Relaxed structures from a DFT study of Ru(CH3C(O)CHC(CH2)O)(acac) adsorbed on Ru(10-15)

They can include metastable forms and reference structures, such as a clean host or a free molecule. Learned potentials proposed many of the starting structures, and made any amorphous part.

A slab (C10H13O4Ru101), relaxed in rev-vdW-DF2 with the first 50 atoms held:
128
Lattice="14.2115 0 0 -6.4626 11.9131 0 0 0 25" pbc="T T F"
Ru 7.378 0.919 6
Ru 6.086 3.301 6
Ru 4.793 5.684 6
Ru 3.501 8.067 6
Ru 2.208 10.449 6
Ru 0.273 0.148 6.134
Ru -1.02 2.53 6.134
Ru -2.312 4.913 6.134
Ru -3.605 7.296 6.134
Ru -4.897 9.678 6.134
Ru 4.793 1.058 6.803
Ru 3.501 3.441 6.803
Ru 2.208 5.824 6.803
Ru 0.916 8.206 6.803
Ru -0.377 10.589 6.803
Ru 11.899 0.287 6.937
Ru 10.607 2.67 6.937
Ru 9.314 5.053 6.937
Ru 8.022 7.435 6.937
Ru 6.729 9.818 6.937
Ru 2.208 1.198 7.607
Ru 0.916 3.581 7.607
Ru -0.377 5.963 7.607
Ru -1.669 8.346 7.607
Ru -2.962 10.729 7.607
Ru 9.314 0.427 7.741
Ru 8.022 2.81 7.741
Ru 6.729 5.192 7.741
Ru 5.437 7.575 7.741
Ru 4.144 9.957 7.741
Ru -0.377 1.338 8.411
Ru -1.669 3.72 8.411
Ru -2.962 6.103 8.411
Ru -4.254 8.485 8.411
Ru -5.547 10.868 8.411
Ru 6.729 0.567 8.544
Ru 5.437 2.949 8.544
Ru 4.144 5.332 8.544
Ru 2.852 7.714 8.544
Ru 1.559 10.097 8.544
Ru 11.25 1.477 9.214
Ru 9.957 3.86 9.214
Ru 8.665 6.242 9.214
Ru 7.372 8.625 9.214
Ru 6.08 11.008 9.214
Ru 4.144 0.706 9.348
Ru 2.852 3.089 9.348
Ru 1.559 5.471 9.348
Ru 0.267 7.854 9.348
Ru -1.026 10.237 9.348
Ru 8.671 1.623 10.022
Ru 7.373 4.009 10.004
Ru 6.09 6.388 10.012
Ru 4.793 8.767 10.025
Ru 3.495 11.149 10.035
Ru 1.57 0.846 10.121
Ru 0.275 3.23 10.119
Ru -1.015 5.625 10.117
Ru -2.307 7.992 10.121
Ru -3.597 10.381 10.118
Ru 6.072 1.754 10.793
Ru 4.787 4.144 10.788
Ru 3.493 6.524 10.797
Ru 2.21 8.912 10.776
Ru 0.916 11.286 10.809
Ru 13.186 0.974 10.915
Ru 11.891 3.381 10.943
Ru 9.292 8.124 10.945
Ru 10.588 5.731 10.962
Ru 7.998 10.511 10.956
Ru 3.476 1.878 11.649
Ru 2.168 4.266 11.65
Ru 0.893 6.664 11.649
Ru -0.398 9.03 11.624
Ru 10.569 1.186 11.727
Ru 9.282 3.503 11.716
Ru 7.999 5.878 11.743
Ru 6.705 8.261 11.744
Ru 5.455 10.596 11.747
Ru -1.695 11.407 11.658
Ru 0.908 2.017 12.308
Ru -0.384 4.46 12.308
Ru -1.73 6.762 12.345
Ru -3.004 9.163 12.328
Ru -4.259 11.537 12.331
Ru 7.942 1.304 12.469
Ru 6.673 3.63 12.467
Ru 5.382 6.01 12.471
Ru 4.072 8.348 12.486
Ru 2.778 10.748 12.607
Ru 12.622 2.196 13.095
Ru 9.983 6.991 13.1
Ru 8.738 9.348 13.098
Ru 5.441 1.472 13.229
Ru 4.179 3.818 13.223
Ru 11.314 4.543 13.168
Ru 2.911 6.159 13.235
Ru 7.341 11.712 13.159
Ru 1.541 8.515 13.281
Ru 0.2 10.999 13.336
Ru 11.215 0.018 13.801
O 2.996 11.128 14.706
H 9.182 1.887 14.92
O 11.115 3.826 15.13
H -1.312 8.448 15.131
C -0.993 2.548 15.184
O 1.32 8.796 15.211
C 0.384 9.771 15.246
C 1.97 11.793 15.226
C 14.073 0.192 15.273
C 12.95 1.125 15.349
H 0.072 2.775 15.3
C -1.809 3.746 15.317
H 0.853 0.618 15.46
H -0.082 5.069 15.515
C 0.734 11.158 15.487
O 11.755 0.641 15.637
H -1.733 10.102 15.649
C 8.685 1.278 15.696
H -1.675 5.866 15.712
C -0.975 9.309 15.725
H 7.423 11.168 15.812
C -1.103 4.95 15.906
H 7.76 1.774 16.012
H -0.001 11.768 16.018
H 9.397 1.238 16.538
H -0.891 8.993 16.781
H -1.029 4.799 16.998

A slab (C10H13O4Ru101), relaxed in rev-vdW-DF2 with the first 50 atoms held:
128
Lattice="14.2115 0 0 -6.4626 11.9131 0 0 0 25" pbc="T T F"
Ru 7.378 0.919 6
Ru 6.086 3.301 6
Ru 4.793 5.684 6
Ru 3.501 8.067 6
Ru 2.208 10.449 6
Ru 0.273 0.148 6.134
Ru -1.02 2.53 6.134
Ru -2.312 4.913 6.134
Ru -3.605 7.296 6.134
Ru -4.897 9.678 6.134
Ru 4.793 1.058 6.803
Ru 3.501 3.441 6.803
Ru 2.208 5.824 6.803
Ru 0.916 8.206 6.803
Ru -0.377 10.589 6.803
Ru 11.899 0.287 6.937
Ru 10.607 2.67 6.937
Ru 9.314 5.053 6.937
Ru 8.022 7.435 6.937
Ru 6.729 9.818 6.937
Ru 2.208 1.198 7.607
Ru 0.916 3.581 7.607
Ru -0.377 5.963 7.607
Ru -1.669 8.346 7.607
Ru -2.962 10.729 7.607
Ru 9.314 0.427 7.741
Ru 8.022 2.81 7.741
Ru 6.729 5.192 7.741
Ru 5.437 7.575 7.741
Ru 4.144 9.957 7.741
Ru -0.377 1.338 8.411
Ru -1.669 3.72 8.411
Ru -2.962 6.103 8.411
Ru -4.254 8.485 8.411
Ru -5.547 10.868 8.411
Ru 6.729 0.567 8.544
Ru 5.437 2.949 8.544
Ru 4.144 5.332 8.544
Ru 2.852 7.714 8.544
Ru 1.559 10.097 8.544
Ru 11.25 1.477 9.214
Ru 9.957 3.86 9.214
Ru 8.665 6.242 9.214
Ru 7.372 8.625 9.214
Ru 6.08 11.008 9.214
Ru 4.144 0.706 9.348
Ru 2.852 3.089 9.348
Ru 1.559 5.471 9.348
Ru 0.267 7.854 9.348
Ru -1.026 10.237 9.348
Ru 8.674 1.625 10.01
Ru 7.374 3.997 10.018
Ru 6.078 6.389 10.025
Ru 4.78 8.775 10.028
Ru 3.496 11.156 10.005
Ru 1.574 0.855 10.117
Ru 0.274 3.235 10.117
Ru -1.016 5.608 10.111
Ru -2.311 7.995 10.121
Ru -3.599 10.379 10.126
Ru 6.075 1.757 10.8
Ru 4.796 4.145 10.79
Ru 3.505 6.522 10.796
Ru 2.19 8.904 10.794
Ru 0.907 11.297 10.795
Ru 13.174 0.972 10.937
Ru 11.881 3.369 10.947
Ru 9.311 8.131 10.93
Ru 8.012 10.505 10.934
Ru 10.614 5.746 10.954
Ru 2.182 4.254 11.618
Ru 0.876 6.646 11.636
Ru 10.581 1.117 11.744
Ru 3.477 1.894 11.652
Ru 9.29 3.507 11.722
Ru 8.046 5.838 11.722
Ru 6.674 8.347 11.735
Ru -0.414 9.032 11.652
Ru 5.413 10.659 11.729
Ru -1.706 11.421 11.655
Ru 0.865 2.014 12.334
Ru -0.422 4.396 12.337
Ru -1.655 6.779 12.334
Ru -3.004 9.16 12.34
Ru -4.282 11.571 12.339
Ru 7.976 1.247 12.473
Ru 6.667 3.588 12.486
Ru 4.08 8.438 12.533
Ru 2.782 10.794 12.466
Ru 5.396 5.993 12.583
Ru 12.594 2.166 13.089
Ru 11.309 4.606 13.143
Ru 9.972 6.946 13.117
Ru 8.647 9.322 13.09
Ru 7.444 11.726 13.089
Ru 5.499 1.408 13.238
Ru 1.526 8.611 13.231
Ru 0.3 10.97 13.225
Ru 4.124 3.777 13.279
Ru 2.752 6.194 13.284
Ru 7.494 7.109 13.769
O 5.69 6.507 14.674
C 4.644 8.684 14.678
H 5.639 9.141 14.711
C 4.6 7.264 14.873
O 10.956 4.646 15.129
O 9.066 6.627 15.128
O 4.121 4.239 15.211
H 3.864 9.261 15.187
C 3.155 5.167 15.302
C 3.393 6.594 15.313
H 1.528 3.76 15.413
H 1.068 5.436 15.838
H 2.659 7.219 15.829
C 1.862 4.68 15.913
H -0.941 4.311 16.227
C 11.324 5.18 16.236
H 9.084 9.061 16.228
C 9.612 7.003 16.25
C 10.699 6.312 16.797
C -1.748 4.507 16.948
C 9.009 8.197 16.917
H 2.037 4.449 16.98
H 7.935 8.022 17.09
H 12.124 3.527 17.321
H -3.121 6.678 17.744
H -1.366 5.095 17.792
H 9.498 8.444 17.866

A slab (C10H13O4Ru101), relaxed in rev-vdW-DF2 with the first 50 atoms held:
128
Lattice="14.2115 0 0 -6.4626 11.9131 0 0 0 25" pbc="T T F"
Ru 7.378 0.919 6
Ru 6.086 3.301 6
Ru 4.793 5.684 6
Ru 3.501 8.067 6
Ru 2.208 10.449 6
Ru 0.273 0.148 6.134
Ru -1.02 2.53 6.134
Ru -2.312 4.913 6.134
Ru -3.605 7.296 6.134
Ru -4.897 9.678 6.134
Ru 4.793 1.058 6.803
Ru 3.501 3.441 6.803
Ru 2.208 5.824 6.803
Ru 0.916 8.206 6.803
Ru -0.377 10.589 6.803
Ru 11.899 0.287 6.937
Ru 10.607 2.67 6.937
Ru 9.314 5.053 6.937
Ru 8.022 7.435 6.937
Ru 6.729 9.818 6.937
Ru 2.208 1.198 7.607
Ru 0.916 3.581 7.607
Ru -0.377 5.963 7.607
Ru -1.669 8.346 7.607
Ru -2.962 10.729 7.607
Ru 9.314 0.427 7.741
Ru 8.022 2.81 7.741
Ru 6.729 5.192 7.741
Ru 5.437 7.575 7.741
Ru 4.144 9.957 7.741
Ru -0.377 1.338 8.411
Ru -1.669 3.72 8.411
Ru -2.962 6.103 8.411
Ru -4.254 8.485 8.411
Ru -5.547 10.868 8.411
Ru 6.729 0.567 8.544
Ru 5.437 2.949 8.544
Ru 4.144 5.332 8.544
Ru 2.852 7.714 8.544
Ru 1.559 10.097 8.544
Ru 11.25 1.477 9.214
Ru 9.957 3.86 9.214
Ru 8.665 6.242 9.214
Ru 7.372 8.625 9.214
Ru 6.08 11.008 9.214
Ru 4.144 0.706 9.348
Ru 2.852 3.089 9.348
Ru 1.559 5.471 9.348
Ru 0.267 7.854 9.348
Ru -1.026 10.237 9.348
Ru 8.673 1.622 10.009
Ru 7.383 4.008 10.015
Ru 6.079 6.384 10.031
Ru 4.801 8.769 10.012
Ru 3.503 11.157 10.009
Ru 1.566 0.842 10.12
Ru 0.265 3.227 10.116
Ru -1.024 5.604 10.126
Ru -2.306 7.997 10.116
Ru -3.599 10.381 10.119
Ru 6.088 1.755 10.795
Ru 4.777 4.135 10.798
Ru 3.486 6.525 10.791
Ru 2.204 8.907 10.796
Ru 0.911 11.292 10.795
Ru 13.179 0.99 10.934
Ru 11.881 3.365 10.937
Ru 10.586 5.746 10.935
Ru 9.295 8.126 10.938
Ru 8.004 10.512 10.941
Ru 3.476 1.872 11.641
Ru 2.204 4.281 11.59
Ru 0.867 6.656 11.627
Ru -0.397 9.028 11.649
Ru 10.59 1.125 11.725
Ru 9.289 3.502 11.742
Ru 8.003 5.884 11.738
Ru 6.708 8.271 11.735
Ru 5.41 10.645 11.732
Ru -1.695 11.425 11.654
Ru -1.713 6.781 12.337
Ru -2.993 9.168 12.33
Ru -4.265 11.541 12.325
Ru 0.895 2 12.353
Ru -0.442 4.425 12.427
Ru 7.979 1.242 12.474
Ru 6.706 3.602 12.461
Ru 5.406 6.009 12.528
Ru 4.104 8.446 12.455
Ru 2.8 10.77 12.476
Ru 12.547 2.148 13.135
Ru 11.266 4.617 13.091
Ru 10.004 6.979 13.085
Ru 8.735 9.337 13.085
Ru 7.433 11.737 13.149
Ru 5.495 1.414 13.226
Ru 1.598 8.593 13.223
Ru 0.311 10.966 13.227
Ru 4.104 3.732 13.272
Ru 2.792 6.186 13.285
Ru 1.413 3.977 13.996
C 5.917 6.13 14.66
H 6.794 5.506 14.867
H 6.061 7.186 14.915
H 4.436 11.37 14.946
O 12.337 1.674 15.027
H 3.18 1.267 15.143
C 4.654 5.539 15.054
C 12.808 0.428 15.155
O 4.562 4.231 15.186
C 0.001 0.159 15.334
O 0.834 2.389 15.299
C 3.519 6.418 15.325
C 1.058 1.146 15.407
H 3.777 7.465 15.508
C 2.162 6.051 15.607
H 0.201 6.942 15.621
H 5.729 10.3 15.565
C 5.326 11.321 15.591
H -3.861 11.528 15.566
C 2.452 0.689 15.737
H 8.002 11.09 15.749
O 1.748 4.812 15.787
H 1.539 8.137 15.795
C 1.194 7.119 16.058
H 5.013 11.561 16.623
H 2.643 0.921 16.799
H 1.091 7.072 17.156

A slab (C10H13O4Ru101), relaxed in rev-vdW-DF2 with the first 50 atoms held:
128
Lattice="14.2115 0 0 -6.4626 11.9131 0 0 0 25" pbc="T T F"
Ru 7.378 0.919 6
Ru 6.086 3.301 6
Ru 4.793 5.684 6
Ru 3.501 8.067 6
Ru 2.208 10.449 6
Ru 0.273 0.148 6.134
Ru -1.02 2.53 6.134
Ru -2.312 4.913 6.134
Ru -3.605 7.296 6.134
Ru -4.897 9.678 6.134
Ru 4.793 1.058 6.803
Ru 3.501 3.441 6.803
Ru 2.208 5.824 6.803
Ru 0.916 8.206 6.803
Ru -0.377 10.589 6.803
Ru 11.899 0.287 6.937
Ru 10.607 2.67 6.937
Ru 9.314 5.053 6.937
Ru 8.022 7.435 6.937
Ru 6.729 9.818 6.937
Ru 2.208 1.198 7.607
Ru 0.916 3.581 7.607
Ru -0.377 5.963 7.607
Ru -1.669 8.346 7.607
Ru -2.962 10.729 7.607
Ru 9.314 0.427 7.741
Ru 8.022 2.81 7.741
Ru 6.729 5.192 7.741
Ru 5.437 7.575 7.741
Ru 4.144 9.957 7.741
Ru -0.377 1.338 8.411
Ru -1.669 3.72 8.411
Ru -2.962 6.103 8.411
Ru -4.254 8.485 8.411
Ru -5.547 10.868 8.411
Ru 6.729 0.567 8.544
Ru 5.437 2.949 8.544
Ru 4.144 5.332 8.544
Ru 2.852 7.714 8.544
Ru 1.559 10.097 8.544
Ru 11.25 1.477 9.214
Ru 9.957 3.86 9.214
Ru 8.665 6.242 9.214
Ru 7.372 8.625 9.214
Ru 6.08 11.008 9.214
Ru 4.144 0.706 9.348
Ru 2.852 3.089 9.348
Ru 1.559 5.471 9.348
Ru 0.267 7.854 9.348
Ru -1.026 10.237 9.348
Ru 8.675 1.627 10.009
Ru 7.372 3.993 10.011
Ru 6.077 6.387 10.024
Ru 4.78 8.774 10.028
Ru 3.495 11.156 10.005
Ru 1.573 0.856 10.115
Ru 0.274 3.232 10.115
Ru -1.01 5.614 10.121
Ru -2.305 7.993 10.126
Ru -3.6 10.381 10.126
Ru 6.076 1.761 10.797
Ru 4.797 4.146 10.79
Ru 3.505 6.522 10.796
Ru 2.191 8.904 10.796
Ru 0.902 11.296 10.795
Ru 13.173 0.97 10.932
Ru 11.882 3.357 10.932
Ru 10.595 5.756 10.931
Ru 9.304 8.117 10.938
Ru 8.008 10.507 10.932
Ru 2.18 4.253 11.62
Ru 0.869 6.651 11.642
Ru 3.474 1.896 11.652
Ru 9.284 3.51 11.742
Ru 8.045 5.834 11.723
Ru 6.675 8.341 11.732
Ru -0.409 9.039 11.652
Ru 5.412 10.659 11.726
Ru -1.71 11.421 11.653
Ru 10.583 1.112 11.751
Ru 0.86 2.009 12.334
Ru -0.407 4.378 12.324
Ru -3.01 9.21 12.316
Ru -4.288 11.572 12.338
Ru -1.68 6.769 12.361
Ru 7.976 1.249 12.47
Ru 6.672 3.589 12.485
Ru 4.075 8.437 12.533
Ru 2.782 10.798 12.465
Ru 5.401 5.992 12.584
Ru 12.582 2.186 13.085
Ru 11.292 4.533 13.08
Ru 8.637 9.347 13.082
Ru 7.441 11.725 13.087
Ru 5.498 1.409 13.236
Ru 9.962 6.91 13.18
Ru 1.531 8.62 13.235
Ru 0.3 10.974 13.226
Ru 4.121 3.778 13.274
Ru 2.749 6.191 13.281
Ru 7.486 7.117 13.768
O -2.431 6.917 14.462
O 5.688 6.538 14.672
C 4.604 8.693 14.684
H 5.592 9.166 14.722
C 4.581 7.273 14.872
H -0.519 8.749 15.098
O 4.175 4.244 15.207
O 9.103 6.981 15.214
H 3.813 9.257 15.19
C 3.182 5.143 15.302
C 3.388 6.576 15.313
H 1.621 3.666 15.439
C -2.253 7.599 15.556
H -0.182 7.129 15.732
H 1.073 5.317 15.829
H 2.647 7.184 15.84
C 1.909 4.61 15.92
C -0.846 7.998 15.855
C 9.539 7.724 16.192
C -3.312 7.981 16.396
H 7.975 9.127 16.491
H -0.733 8.427 16.858
H 2.091 4.41 16.991
C 8.488 8.334 17.066
H 7.73 7.582 17.329
H -3.05 8.572 17.273
H 8.909 8.778 17.975
